Computed properties of Na2La2SbCl5 (I4/mmm)

Na2La2SbCl5 was modelled from Na2La2PCl5 (I4/mmm; itself a randomly generated crystal) by replacing P by Sb.

VASP relaxed the cell in PBE+D3(BJ), with PBE PAW potentials (Na_pv, Cl, Sb, La), a 450 eV cutoff, Gaussian smearing of 0.02 eV. A copy was also relaxed with the machine-learned potential SevenNet-0+D3(BJ).

Computing times, on virtual CPUs of a shared server
Method | k-points | One run
PBE+D3(BJ) (VASP) | 5×5×5 | 4.6 min on 1 CPU
SevenNet-0+D3(BJ) | n/a | under 1 s on 1 CPU
One run is the wall time to compute the 10-atom cell from scratch, at fixed geometry with those k-points, plus any analysis of its bands, orbitals and charges, which differs between methods.

A machine-learned potential finds that this structure, once disturbed, distorts and gains at least 102 meV per atom.

data_Na2La2SbCl5
_symmetry_space_group_name_H-M 'I4/mmm'
_symmetry_Int_Tables_number 139
_cell_length_a 6.114
_cell_length_b 6.114
_cell_length_c 17.777
_cell_angle_alpha 90
_cell_angle_beta 90
_cell_angle_gamma 90
loop_
_atom_site_label
_atom_site_fract_x
_atom_site_fract_y
_atom_site_fract_z
Na1 0 0 0.3198
Sb1 0 0 0.5
Cl1 0 0 0
Cl2 0 0.5 0.154
La1 0 0.5 0

Na has 4 Cl at 3.09 and 1 Sb at 3.20 Å; La has 4 Cl at 2.74 to 3.06 and 2 Sb at 3.06 Å.

Method | Band gap (eV) | Formation energy (eV/atom) | Volume per atom (Å³)
PBE+D3(BJ) | 0.05 | −1.788 | 33.23
SevenNet-0+D3(BJ) | n/a | −1.842 | 32.44

The PBE+D3(BJ) gap is so narrow that the bands may be crossed or inverted.

At 0 K, SevenNet-0+D3(BJ) finds it unstable, with imaginary vibration at the zone centre (down to 33i cm⁻¹).